Relaxed structures from a DFT study of S on C's site at the Si core of the basal 90° Shockley partial in SiC (P63mc)

They can include metastable forms and reference structures, such as a clean host or a free molecule. Learned potentials proposed many of the starting structures, and made any amorphous part.

The defect in the dipole's cell (C447SSi448), relaxed in r2SCAN:
896
Lattice="19.5527 -20.1928 -1.5565 17.7566 20.1928 1.5522 0 0 12.3107" pbc="T T T"
Si 8.974 -2.385 -0.185
C 8.889 -5.503 -0.063
C 17.591 -17.958 -0.016
Si 19.38 -17.339 -0.007
C 19.466 -15.447 -0.008
Si 15.953 -14.788 -0.009
Si 21.25 -14.825 -0.01
C 15.971 -12.898 -0.011
C 21.289 -12.92 -0.012
Si 14.21 -12.268 -0.009
Si 19.517 -12.286 -0.011
Si 24.855 -12.311 -0.019
C 14.205 -10.396 -0.011
C 19.523 -10.392 -0.01
C 24.867 -10.398 -0.014
Si 12.431 -9.786 -0.013
Si 17.745 -9.764 -0.01
Si 23.085 -9.756 -0.012
Si 28.433 -9.765 -0.016
C 12.411 -7.914 -0.019
C 17.721 -7.87 -0.01
C 23.077 -7.844 -0.009
C 28.443 -7.834 -0.009
Si 8.882 -7.351 -0.035
Si 14.172 -7.281 -0.012
Si 19.49 -7.24 -0.009
Si 24.858 -7.2 -0.008
Si 30.236 -7.213 -0.016
C 14.129 -5.404 -0.009
C 19.436 -5.349 -0.008
C 24.829 -5.286 -0.003
C 30.263 -5.296 -0.019
Si 10.644 -4.886 -0.019
Si 5.409 -4.81 -0.021
Si 15.874 -4.748 -0.006
Si 21.2 -4.706 -0.009
Si 32.088 -4.702 -0.011
Si 26.618 -4.623 0.031
C 10.653 -3.055 -0.009
C 5.491 -2.925 -0.019
C 15.773 -2.856 0.001
C 21.084 -2.81 -0.011
C 32.171 -2.798 -0.014
Si 13.987 -2.254 0.003
Si 3.791 -2.236 0.01
Si 19.263 -2.198 -0.006
Si 30.384 -2.151 -0.011
Si 24.636 -2.117 0.013
C 13.783 -0.366 0.027
C 19.052 -0.312 -0.003
C 36.014 -0.308 -0.004
C 26.562 -2.685 0.091
C 4.056 -0.345 0.071
Si 5.933 0.245 0.122
Si 11.989 0.229 0.071
Si 29.141 3.032 0.243
Si 27.15 0.529 0.382
Si 9.405 0.205 1.201
C 8.072 -3.027 1.362
Si 25.061 0.533 1.409
C 8.969 2.095 1.413
C 20.24 -17.979 1.534
C 22.126 -15.465 1.53
C 16.809 -15.431 1.529
Si 23.923 -14.851 1.522
Si 18.588 -14.808 1.525
C 13.325 -12.879 1.529
C 18.626 -12.91 1.527
C 23.957 -12.938 1.522
Si 16.859 -12.28 1.527
Si 22.181 -12.296 1.526
C 11.549 -10.405 1.527
C 16.861 -10.395 1.528
C 22.193 -10.393 1.527
C 27.541 -10.41 1.522
Si 9.772 -9.803 1.524
Si 15.087 -9.773 1.528
Si 20.41 -9.761 1.528
Si 25.761 -9.756 1.525
C 9.764 -7.94 1.511
C 15.064 -7.89 1.526
C 20.392 -7.86 1.53
C 25.762 -7.833 1.529
Si 11.53 -7.322 1.526
Si 16.825 -7.255 1.529
Si 22.167 -7.226 1.53
Si 27.548 -7.193 1.534
C 6.256 -5.455 1.515
C 11.508 -5.462 1.529
C 16.772 -5.369 1.532
C 22.118 -5.33 1.531
C 27.556 -5.272 1.547
Si 8.029 -4.875 1.457
Si 13.241 -4.786 1.529
Si 18.526 -4.725 1.532
Si 23.89 -4.678 1.534
Si 29.383 -4.668 1.536
C 2.89 -2.87 1.541
C 13.167 -2.895 1.541
C 18.411 -2.832 1.534
C 23.773 -2.782 1.536
C 29.45 -2.77 1.539
Si 6.373 -2.357 1.526
Si 11.395 -2.31 1.526
Si 16.608 -2.216 1.541
Si 21.934 -2.176 1.533
Si 33.128 -2.181 1.53
C 21.686 -0.293 1.531
C 33.371 -0.293 1.503
Si 19.886 0.328 1.541
Si 35.169 0.343 1.522
Si 29.924 0.382 1.529
C 14.379 2.177 1.55
C 19.717 2.221 1.542
Si 5.185 2.797 1.544
Si 10.752 2.757 1.515
Si 16.149 2.821 1.545
Si 21.459 2.866 1.541
C 5.253 4.698 1.536
C 10.688 4.659 1.53
C 16.065 4.712 1.542
C 21.39 4.75 1.545
C 31.923 4.779 1.543
Si 7.058 5.307 1.508
Si 12.468 5.314 1.539
Si 17.834 5.355 1.542
C 7.08 7.229 1.527
C 12.444 7.225 1.54
C 17.797 7.25 1.543
C 23.115 7.285 1.548
C 28.421 7.334 1.548
Si 10.655 7.852 1.537
Si 16.011 7.869 1.543
Si 21.338 7.889 1.544
C 10.658 9.77 1.541
C 16.007 9.763 1.544
C 21.327 9.766 1.542
C 26.641 9.781 1.539
Si 14.23 10.399 1.544
Si 19.556 10.397 1.543
Si 24.865 10.387 1.54
C 14.253 12.304 1.547
C 19.572 12.287 1.544
C 24.865 12.253 1.535
Si 16.042 12.927 1.546
Si 21.347 12.9 1.542
C 16.098 14.82 1.548
C 21.39 14.781 1.543
Si 17.894 15.45 1.549
Si 27.657 -2.1 1.609
C 11.155 -0.421 1.592
C 1.347 -0.316 1.55
C 16.389 -0.331 1.558
Si 3.154 0.305 1.567
Si 14.567 0.285 1.583
C 3.361 2.195 1.552
C 30.081 2.283 1.594
C 24.887 2.384 1.558
Si 31.867 2.891 1.553
Si 26.625 3 1.627
C 26.652 4.853 1.58
Si 23.139 5.407 1.552
Si 28.409 5.479 1.572
Si 26.645 7.924 1.551
C 18.007 17.345 1.555
Si 16.259 17.994 1.554
C 28.15 -0.241 1.737
C 6.747 -0.522 1.758
C 8.278 -0.527 2.471
Si 8.808 -2.356 2.905
Si 8.882 -7.337 3.046
C 8.878 -5.478 3.02
Si 10.617 -4.83 3.049
Si 24.678 -2.122 3.045
C 30.821 -0.254 3.011
C 24.401 -0.239 3.003
Si 32.569 0.361 3.046
Si 7.943 2.719 2.972
C 7.957 4.642 3.026
C 17.58 -17.964 3.065
Si 19.372 -17.342 3.068
C 19.456 -15.447 3.067
Si 15.954 -14.786 3.067
Si 21.245 -14.823 3.066
C 15.978 -12.897 3.067
C 21.285 -12.919 3.064
Si 14.212 -12.276 3.069
Si 19.513 -12.288 3.066
Si 24.857 -12.313 3.058
C 14.207 -10.402 3.067
C 19.522 -10.394 3.067
C 24.868 -10.399 3.064
Si 12.434 -9.791 3.065
Si 17.743 -9.765 3.067
Si 23.085 -9.757 3.066
Si 28.433 -9.763 3.064
C 12.418 -7.923 3.06
C 17.72 -7.872 3.068
C 23.077 -7.845 3.068
C 28.443 -7.834 3.074
Si 14.174 -7.281 3.063
Si 19.489 -7.241 3.069
Si 24.858 -7.202 3.068
Si 30.236 -7.212 3.076
C 14.133 -5.405 3.064
C 19.434 -5.351 3.071
C 24.831 -5.29 3.069
C 30.264 -5.295 3.084
Si 5.409 -4.816 3.065
Si 15.873 -4.745 3.071
Si 21.198 -4.709 3.07
Si 32.091 -4.703 3.074
Si 26.62 -4.626 3.076
C 5.497 -2.94 3.072
C 10.575 -2.936 3.056
C 15.769 -2.852 3.078
C 21.077 -2.816 3.071
C 32.185 -2.808 3.078
C 26.569 -2.691 3.078
Si 3.786 -2.246 3.08
Si 13.978 -2.247 3.085
Si 19.26 -2.199 3.074
Si 30.416 -2.119 3.072
C 13.698 -0.366 3.14
C 3.975 -0.349 3.109
C 19.041 -0.315 3.073
C 36.004 -0.302 3.074
Si 5.767 0.242 3.146
Si 0.507 0.324 3.094
Si 17.242 0.311 3.086
Si 22.543 0.36 3.051
C 6.073 2.132 3.067
C 11.662 2.12 3.086
C 17.065 2.204 3.082
C 22.34 2.246 3.083
C 32.713 2.254 3.079
Si 2.492 2.831 3.092
Si 13.451 2.782 3.089
Si 18.818 2.844 3.079
Si 24.051 2.932 3.107
Si 34.494 2.873 3.075
Si 29.266 3.006 3.119
C 13.376 4.68 3.08
C 18.736 4.73 3.081
C 24.021 4.803 3.103
C 29.297 4.856 3.089
Si 9.759 5.278 3.065
Si 15.155 5.334 3.082
Si 20.494 5.375 3.083
Si 31.073 5.44 3.085
Si 25.77 5.453 3.113
C 9.759 7.207 3.075
C 15.121 7.237 3.082
C 20.46 7.263 3.083
C 25.764 7.316 3.093
Si 7.979 7.861 3.069
Si 13.333 7.858 3.081
Si 18.68 7.879 3.082
Si 23.988 7.908 3.087
Si 29.312 7.927 3.086
C 13.332 9.764 3.083
C 18.671 9.765 3.082
C 23.981 9.773 3.08
Si 11.554 10.415 3.081
Si 16.898 10.398 3.082
Si 22.209 10.393 3.081
C 11.57 12.338 3.085
C 16.919 12.295 3.084
C 22.216 12.272 3.08
Si 13.369 12.945 3.085
Si 18.7 12.918 3.084
Si 23.989 12.871 3.074
C 13.415 14.844 3.087
C 18.755 14.807 3.086
Si 20.54 15.429 3.084
Si 15.227 15.462 3.088
C 15.334 17.357 3.089
Si 18.913 17.982 3.094
Si 11.819 0.22 3.187
C 27.515 2.377 3.155
Si 27.871 0.563 3.447
Si 8.34 0.214 4.293
C 8.058 -3.006 4.496
Si 29.971 0.536 4.467
C 8.798 2.081 4.502
C 20.239 -17.977 4.604
C 22.126 -15.463 4.602
C 16.807 -15.433 4.604
Si 18.587 -14.81 4.609
Si 23.922 -14.849 4.596
C 13.322 -12.887 4.608
C 18.626 -12.911 4.606
C 23.957 -12.937 4.596
Si 16.86 -12.28 4.607
Si 22.181 -12.295 4.602
C 11.55 -10.406 4.603
C 16.861 -10.395 4.606
C 22.193 -10.393 4.604
C 27.54 -10.411 4.599
Si 9.773 -9.804 4.599
Si 15.087 -9.772 4.605
Si 20.411 -9.76 4.605
Si 25.761 -9.756 4.603
C 9.765 -7.942 4.584
C 15.063 -7.888 4.604
C 20.394 -7.858 4.607
C 25.761 -7.831 4.608
Si 11.528 -7.32 4.59
Si 16.825 -7.255 4.606
Si 22.17 -7.223 4.607
Si 27.544 -7.183 4.612
C 6.257 -5.461 4.597
C 11.507 -5.456 4.582
C 16.771 -5.369 4.609
C 22.125 -5.325 4.608
C 27.534 -5.247 4.625
Si 8.02 -4.866 4.556
Si 13.248 -4.797 4.604
Si 18.525 -4.726 4.61
Si 23.902 -4.671 4.607
Si 29.339 -4.613 4.608
C 2.893 -2.866 4.621
C 13.181 -2.917 4.613
C 18.409 -2.833 4.613
C 23.807 -2.767 4.599
C 29.337 -2.637 4.603
Si 11.414 -2.364 4.626
Si 6.377 -2.297 4.609
Si 16.609 -2.217 4.617
Si 21.945 -2.174 4.603
Si 33.133 -2.175 4.608
C 1.365 -0.318 4.64
C 16.402 -0.331 4.624
C 21.687 -0.294 4.581
C 33.361 -0.283 4.604
Si 14.592 0.287 4.64
Si 19.884 0.328 4.602
Si 35.165 0.34 4.616
Si 25.11 0.386 4.599
C 3.374 2.189 4.634
C 14.395 2.18 4.623
C 19.711 2.22 4.617
C 24.944 2.286 4.633
C 30.144 2.388 4.622
Si 10.682 2.684 4.598
Si 5.206 2.782 4.628
Si 16.157 2.824 4.621
Si 21.449 2.866 4.618
Si 31.904 2.94 4.617
C 10.655 4.619 4.61
C 5.261 4.688 4.615
C 16.069 4.713 4.62
C 21.385 4.752 4.621
C 31.94 4.81 4.619
Si 7.066 5.293 4.588
Si 12.451 5.294 4.616
Si 17.836 5.357 4.62
Si 23.13 5.42 4.628
Si 28.423 5.457 4.633
C 7.083 7.222 4.604
C 12.436 7.214 4.618
C 17.798 7.251 4.621
C 23.11 7.293 4.625
C 28.422 7.322 4.625
Si 10.653 7.852 4.614
Si 16.013 7.869 4.62
Si 21.335 7.893 4.622
Si 26.648 7.921 4.628
C 10.658 9.77 4.619
C 16.007 9.763 4.621
C 21.325 9.768 4.62
C 26.642 9.778 4.617
Si 14.23 10.401 4.621
Si 19.555 10.397 4.621
Si 24.866 10.388 4.618
C 14.253 12.307 4.623
C 19.571 12.286 4.622
C 24.866 12.257 4.612
Si 16.042 12.928 4.624
Si 21.346 12.9 4.62
C 16.098 14.821 4.626
C 21.389 14.779 4.621
Si 17.894 15.451 4.626
C 18.007 17.349 4.632
Si 16.257 17.996 4.629
Si 27.379 -2.07 4.672
C 6.595 -0.402 4.688
Si 3.183 0.3 4.666
Si 26.652 2.976 4.676
C 26.656 4.837 4.65
C 11.024 -0.534 4.836
C 26.887 -0.236 4.797
C 9.483 -0.554 5.513
Si 8.974 -2.385 5.97
C 17.591 -17.959 6.142
Si 19.381 -17.339 6.144
C 19.466 -15.447 6.142
Si 15.954 -14.788 6.143
Si 21.25 -14.825 6.143
C 15.971 -12.898 6.144
C 21.289 -12.92 6.141
Si 14.21 -12.269 6.142
Si 19.517 -12.286 6.143
Si 24.855 -12.311 6.135
C 14.205 -10.396 6.143
C 19.523 -10.392 6.143
C 24.867 -10.398 6.141
Si 12.431 -9.787 6.142
Si 17.745 -9.764 6.144
Si 23.085 -9.756 6.143
Si 28.433 -9.764 6.139
C 12.411 -7.914 6.137
C 17.721 -7.87 6.145
C 23.076 -7.844 6.146
C 28.443 -7.834 6.146
Si 8.883 -7.351 6.12
Si 14.172 -7.281 6.144
Si 19.49 -7.24 6.146
Si 24.857 -7.201 6.147
Si 30.236 -7.212 6.137
C 8.889 -5.503 6.092
C 14.129 -5.404 6.147
C 19.436 -5.349 6.148
C 30.262 -5.296 6.133
Si 10.644 -4.886 6.136
Si 5.409 -4.811 6.134
Si 15.874 -4.748 6.149
Si 21.2 -4.707 6.147
Si 32.084 -4.695 6.143
C 10.653 -3.055 6.146
C 5.492 -2.925 6.136
C 21.084 -2.811 6.145
C 32.165 -2.789 6.137
Si 30.378 -2.116 6.12
C 24.227 -0.262 6.103
C 36.015 -0.304 6.148
C 30.641 -0.222 6.071
Si 22.481 0.35 6.129
Si 32.505 0.372 6.126
C 11.688 2.121 6.142
C 32.703 2.255 6.15
Si 7.954 2.723 6.09
C 7.96 4.645 6.125
Si 9.759 5.281 6.144
Si 7.979 7.861 6.146
C 24.828 -5.287 6.152
Si 26.617 -4.624 6.185
C 15.773 -2.856 6.156
C 26.561 -2.688 6.244
Si 13.987 -2.254 6.159
Si 3.791 -2.236 6.166
Si 19.263 -2.198 6.15
Si 24.638 -2.118 6.167
C 13.783 -0.366 6.183
C 4.058 -0.345 6.226
C 19.051 -0.312 6.153
Si 11.989 0.229 6.226
Si 0.503 0.326 6.165
Si 17.236 0.311 6.166
C 6.103 2.141 6.183
C 17.063 2.203 6.163
C 22.333 2.246 6.151
C 27.504 2.354 6.223
Si 2.489 2.835 6.167
Si 13.463 2.794 6.153
Si 18.817 2.841 6.159
Si 24.047 2.937 6.15
Si 34.491 2.869 6.158
Si 29.26 2.954 6.152
C 13.381 4.687 6.155
C 18.736 4.729 6.16
C 24.019 4.805 6.158
C 29.29 4.824 6.165
Si 15.158 5.338 6.157
Si 20.494 5.374 6.161
Si 25.771 5.448 6.178
Si 31.067 5.427 6.157
C 9.76 7.209 6.152
C 15.123 7.239 6.158
C 20.46 7.262 6.161
C 25.765 7.313 6.168
Si 13.334 7.857 6.156
Si 18.68 7.878 6.16
Si 23.989 7.907 6.163
Si 29.313 7.927 6.158
C 13.334 9.762 6.158
C 18.671 9.764 6.16
C 23.981 9.772 6.157
Si 11.556 10.41 6.158
Si 16.898 10.398 6.16
Si 22.209 10.392 6.159
C 11.576 12.327 6.162
C 16.919 12.295 6.162
C 22.216 12.271 6.158
Si 13.371 12.944 6.164
Si 18.7 12.919 6.161
Si 23.99 12.868 6.153
C 13.42 14.843 6.167
C 18.755 14.808 6.164
Si 20.54 15.431 6.163
Si 15.228 15.464 6.165
C 15.338 17.362 6.168
Si 18.916 17.982 6.174
Si 5.933 0.244 6.278
Si 27.159 0.536 6.519
Si 9.405 0.205 7.357
C 8.072 -3.027 7.518
Si 8.029 -4.875 7.612
C 33.373 -0.293 7.649
Si 25.067 0.534 7.557
C 8.969 2.095 7.568
C 20.244 -17.977 7.683
C 22.126 -15.463 7.684
C 16.828 -15.414 7.666
Si 23.923 -14.851 7.677
Si 18.597 -14.8 7.676
C 13.325 -12.877 7.68
C 18.633 -12.904 7.683
C 23.958 -12.938 7.676
Si 16.863 -12.28 7.684
Si 22.182 -12.295 7.68
C 11.548 -10.407 7.682
C 16.863 -10.394 7.682
C 22.193 -10.393 7.682
C 27.54 -10.41 7.678
Si 9.772 -9.804 7.679
Si 15.087 -9.775 7.683
Si 20.41 -9.76 7.683
Si 25.76 -9.757 7.68
C 9.764 -7.941 7.667
C 15.063 -7.891 7.681
C 20.392 -7.859 7.684
C 25.762 -7.833 7.685
Si 11.53 -7.323 7.681
Si 16.825 -7.256 7.684
Si 22.167 -7.226 7.685
Si 27.548 -7.194 7.689
C 6.257 -5.455 7.671
C 11.508 -5.463 7.685
C 16.772 -5.37 7.687
C 22.118 -5.33 7.687
C 27.555 -5.273 7.701
Si 13.241 -4.786 7.685
Si 18.526 -4.726 7.687
Si 23.891 -4.677 7.689
Si 29.383 -4.67 7.683
C 2.89 -2.871 7.696
C 13.167 -2.896 7.697
C 18.411 -2.832 7.69
C 23.773 -2.781 7.691
C 29.449 -2.773 7.678
Si 6.373 -2.357 7.681
Si 11.395 -2.31 7.681
Si 16.608 -2.216 7.697
Si 21.935 -2.176 7.688
Si 33.128 -2.181 7.677
C 11.155 -0.421 7.747
C 1.347 -0.316 7.706
C 16.389 -0.331 7.714
C 21.687 -0.293 7.686
Si 3.154 0.305 7.722
Si 14.567 0.285 7.738
Si 19.887 0.329 7.696
Si 35.17 0.343 7.678
Si 29.925 0.382 7.663
C 3.361 2.195 7.705
C 14.379 2.177 7.705
C 19.718 2.221 7.697
C 30.084 2.281 7.679
C 24.889 2.386 7.702
Si 5.185 2.797 7.699
Si 10.752 2.757 7.67
Si 16.149 2.821 7.701
Si 21.459 2.866 7.695
Si 31.868 2.891 7.686
Si 26.629 2.995 7.737
C 5.253 4.698 7.69
C 10.688 4.659 7.686
C 16.065 4.712 7.698
C 21.39 4.75 7.701
C 26.654 4.849 7.727
C 31.924 4.779 7.7
Si 7.058 5.307 7.663
Si 12.468 5.314 7.694
Si 17.834 5.355 7.698
Si 23.139 5.407 7.706
Si 28.411 5.476 7.683
C 7.08 7.229 7.682
C 12.444 7.225 7.696
C 17.796 7.25 7.699
C 23.115 7.284 7.703
C 28.421 7.332 7.696
Si 10.655 7.852 7.693
Si 16.011 7.869 7.698
Si 21.338 7.889 7.7
Si 26.646 7.923 7.703
C 10.658 9.77 7.697
C 16.007 9.763 7.699
C 21.327 9.766 7.698
C 26.642 9.781 7.694
Si 14.23 10.399 7.698
Si 19.557 10.397 7.699
Si 24.865 10.387 7.695
C 14.253 12.304 7.701
C 19.572 12.287 7.7
C 24.865 12.253 7.69
Si 16.042 12.927 7.701
Si 21.347 12.9 7.697
C 16.098 14.82 7.703
C 21.39 14.781 7.698
Si 17.894 15.45 7.704
C 18.008 17.345 7.71
Si 16.261 17.996 7.706
Si 27.656 -2.104 7.757
C 6.747 -0.522 7.914
C 28.15 -0.245 7.883
C 8.278 -0.527 8.627
Si 29.16 3.067 9.037
Si 8.808 -2.356 9.061
C 30.832 -0.291 9.132
Si 7.942 2.719 9.127
C 17.616 -17.985 9.22
Si 19.384 -17.348 9.224
C 19.459 -15.446 9.222
Si 15.976 -14.798 9.222
Si 21.246 -14.821 9.221
C 15.989 -12.895 9.223
C 21.288 -12.917 9.22
Si 14.219 -12.28 9.224
Si 19.518 -12.283 9.222
Si 24.857 -12.313 9.213
C 14.208 -10.404 9.222
C 19.523 -10.39 9.222
C 24.868 -10.399 9.219
Si 12.435 -9.794 9.22
Si 17.744 -9.765 9.222
Si 23.085 -9.757 9.221
Si 28.433 -9.764 9.219
C 12.418 -7.925 9.215
C 17.72 -7.871 9.223
C 23.077 -7.844 9.223
C 28.442 -7.834 9.229
Si 8.882 -7.338 9.201
Si 14.174 -7.282 9.219
Si 19.489 -7.241 9.224
Si 24.858 -7.202 9.224
Si 30.236 -7.214 9.23
C 8.878 -5.479 9.175
C 14.132 -5.405 9.22
C 19.434 -5.351 9.226
C 24.832 -5.289 9.225
C 30.264 -5.296 9.237
Si 5.409 -4.816 9.22
Si 10.617 -4.83 9.205
Si 15.873 -4.746 9.226
Si 21.198 -4.708 9.225
Si 32.095 -4.712 9.228
Si 26.621 -4.626 9.231
C 5.497 -2.939 9.228
C 10.575 -2.936 9.211
C 15.769 -2.853 9.233
C 21.078 -2.815 9.226
C 32.192 -2.819 9.23
C 26.571 -2.69 9.233
Si 3.786 -2.246 9.236
Si 13.978 -2.247 9.241
Si 19.26 -2.199 9.229
Si 30.422 -2.162 9.2
Si 24.678 -2.12 9.199
C 19.042 -0.315 9.228
C 36.004 -0.307 9.226
C 24.404 -0.236 9.156
Si 0.505 0.327 9.25
Si 17.242 0.311 9.241
Si 22.544 0.361 9.204
Si 32.576 0.351 9.192
C 6.072 2.132 9.222
C 11.661 2.12 9.241
C 17.066 2.204 9.237
C 22.344 2.247 9.237
C 32.732 2.228 9.183
Si 2.493 2.833 9.244
Si 13.451 2.782 9.245
Si 18.818 2.844 9.234
C 7.956 4.642 9.181
C 13.376 4.68 9.236
C 18.737 4.73 9.236
C 29.289 4.869 9.226
Si 9.759 5.278 9.22
Si 15.155 5.334 9.238
Si 20.495 5.375 9.238
Si 31.073 5.447 9.233
C 9.759 7.207 9.23
C 15.121 7.237 9.237
C 20.461 7.263 9.238
C 25.767 7.314 9.247
Si 7.979 7.861 9.224
Si 13.333 7.858 9.237
Si 18.681 7.879 9.237
Si 23.99 7.907 9.242
Si 29.313 7.924 9.237
C 13.332 9.764 9.238
C 18.671 9.765 9.237
C 23.982 9.772 9.235
Si 11.554 10.415 9.236
Si 16.898 10.398 9.238
Si 22.209 10.392 9.236
C 11.57 12.338 9.239
C 16.919 12.295 9.239
C 22.216 12.271 9.235
Si 13.369 12.945 9.238
Si 18.7 12.918 9.239
Si 23.989 12.871 9.229
C 13.415 14.843 9.238
C 18.755 14.807 9.242
Si 20.54 15.429 9.24
Si 15.227 15.461 9.241
C 15.334 17.357 9.241
Si 18.913 17.982 9.25
C 13.698 -0.366 9.295
C 3.974 -0.349 9.265
Si 5.766 0.242 9.301
Si 11.819 0.22 9.342
C 27.494 2.362 9.297
Si 24.056 2.934 9.256
Si 34.508 2.888 9.257
C 24.024 4.803 9.256
Si 25.773 5.45 9.261
Si 27.848 0.545 9.581
Si 8.339 0.214 10.448
Si 29.913 0.232 10.607
C 9.765 -7.943 10.739
Si 11.528 -7.321 10.745
C 11.507 -5.457 10.737
Si 8.02 -4.866 10.711
C 8.058 -3.006 10.651
C 21.688 -0.293 10.735
C 8.797 2.081 10.658
Si 7.065 5.293 10.743
C 20.243 -17.975 10.766
Si 22.043 -17.356 10.769
C 22.126 -15.461 10.759
C 16.826 -15.415 10.778
Si 18.597 -14.802 10.769
Si 23.922 -14.849 10.752
C 13.322 -12.883 10.768
C 18.633 -12.905 10.761
C 23.957 -12.937 10.753
Si 16.863 -12.279 10.76
Si 22.181 -12.295 10.758
C 11.549 -10.407 10.759
C 16.862 -10.393 10.763
C 22.193 -10.392 10.76
C 27.539 -10.411 10.755
Si 9.773 -9.805 10.754
Si 15.087 -9.773 10.76
Si 20.411 -9.759 10.761
Si 25.761 -9.756 10.758
C 15.062 -7.889 10.76
C 20.394 -7.857 10.763
C 25.761 -7.831 10.763
Si 16.824 -7.255 10.762
Si 22.17 -7.223 10.763
Si 27.544 -7.185 10.768
C 6.257 -5.461 10.752
C 16.771 -5.37 10.765
C 22.125 -5.324 10.764
C 27.534 -5.248 10.78
Si 13.248 -4.797 10.759
Si 18.525 -4.726 10.765
Si 23.902 -4.67 10.762
Si 29.34 -4.625 10.764
C 2.893 -2.865 10.776
C 13.181 -2.917 10.768
C 18.409 -2.833 10.768
C 23.808 -2.765 10.754
C 29.346 -2.641 10.76
Si 11.414 -2.364 10.781
Si 6.377 -2.297 10.764
Si 16.609 -2.217 10.772
Si 21.945 -2.173 10.758
Si 33.132 -2.179 10.763
Si 27.375 -2.07 10.828
C 6.595 -0.402 10.843
C 1.363 -0.316 10.796
C 16.403 -0.331 10.779
C 33.358 -0.284 10.759
Si 3.181 0.301 10.822
Si 14.593 0.287 10.796
Si 19.885 0.328 10.757
Si 35.176 0.337 10.771
Si 25.101 0.39 10.758
C 3.372 2.191 10.79
C 14.395 2.18 10.778
C 19.713 2.22 10.772
C 24.945 2.288 10.788
S 30.213 2.371 10.783
Si 10.682 2.684 10.754
Si 5.204 2.783 10.783
Si 16.157 2.824 10.776
Si 21.453 2.866 10.773
Si 26.647 2.981 10.831
Si 32.372 3.084 10.77
C 10.655 4.619 10.765
C 5.26 4.688 10.771
C 16.07 4.714 10.775
C 21.388 4.752 10.777
C 26.658 4.836 10.804
C 31.929 4.865 10.775
Si 12.451 5.294 10.771
Si 17.837 5.357 10.775
Si 23.133 5.419 10.783
Si 28.42 5.456 10.787
C 7.082 7.222 10.759
C 12.436 7.214 10.773
C 17.798 7.251 10.776
C 23.112 7.292 10.78
C 28.426 7.317 10.78
Si 10.652 7.852 10.77
Si 16.013 7.869 10.775
Si 21.336 7.892 10.777
Si 26.649 7.919 10.782
C 10.658 9.77 10.774
C 16.007 9.763 10.776
C 21.326 9.768 10.775
C 26.643 9.777 10.772
Si 14.23 10.401 10.776
Si 19.556 10.397 10.776
Si 24.867 10.387 10.773
C 14.252 12.307 10.777
C 19.571 12.286 10.777
C 24.867 12.256 10.767
Si 16.042 12.928 10.778
Si 21.346 12.899 10.775
C 16.098 14.821 10.78
C 21.389 14.779 10.777
Si 17.894 15.451 10.781
C 18.006 17.348 10.787
Si 16.256 17.994 10.782
C 11.024 -0.534 10.991
C 26.879 -0.226 10.955
C 9.483 -0.554 11.668
C 30.646 -0.254 12.247
Si 7.953 2.723 12.245
C 24.223 -0.261 12.261
Si 0.501 0.328 12.32
Si 17.237 0.311 12.321
Si 22.479 0.351 12.286
Si 32.511 0.365 12.29
C 6.102 2.141 12.339
C 11.688 2.121 12.297
C 17.063 2.203 12.318
C 22.335 2.246 12.307
Si 13.463 2.794 12.308
Si 18.818 2.841 12.314
Si 24.05 2.937 12.311
Si 34.503 2.886 12.286
C 7.96 4.645 12.281
C 13.381 4.687 12.311
C 18.737 4.729 12.315
C 24.022 4.804 12.315
C 29.281 4.843 12.34
Si 9.759 5.281 12.3
Si 15.158 5.338 12.312
Si 20.495 5.374 12.316
Si 25.773 5.448 12.34
Si 31.067 5.437 12.32
C 9.76 7.209 12.307
C 15.123 7.239 12.313
C 20.461 7.262 12.316
C 25.767 7.312 12.323
Si 7.979 7.861 12.302
Si 13.334 7.857 12.311
Si 18.681 7.878 12.315
Si 23.99 7.906 12.319
Si 29.313 7.926 12.318
C 13.334 9.762 12.313
C 18.671 9.764 12.315
C 23.982 9.772 12.313
Si 11.556 10.41 12.314
Si 16.898 10.398 12.316
Si 22.209 10.392 12.314
C 11.576 12.327 12.318
C 16.919 12.295 12.317
C 22.216 12.271 12.313
Si 13.372 12.941 12.319
Si 18.7 12.919 12.317
Si 23.99 12.868 12.308
C 13.421 14.839 12.323
C 18.755 14.808 12.319
Si 20.54 15.431 12.318
Si 15.229 15.463 12.321
C 15.337 17.361 12.324
Si 18.915 17.982 12.33
C 32.719 2.23 12.356
C 27.468 2.357 12.398
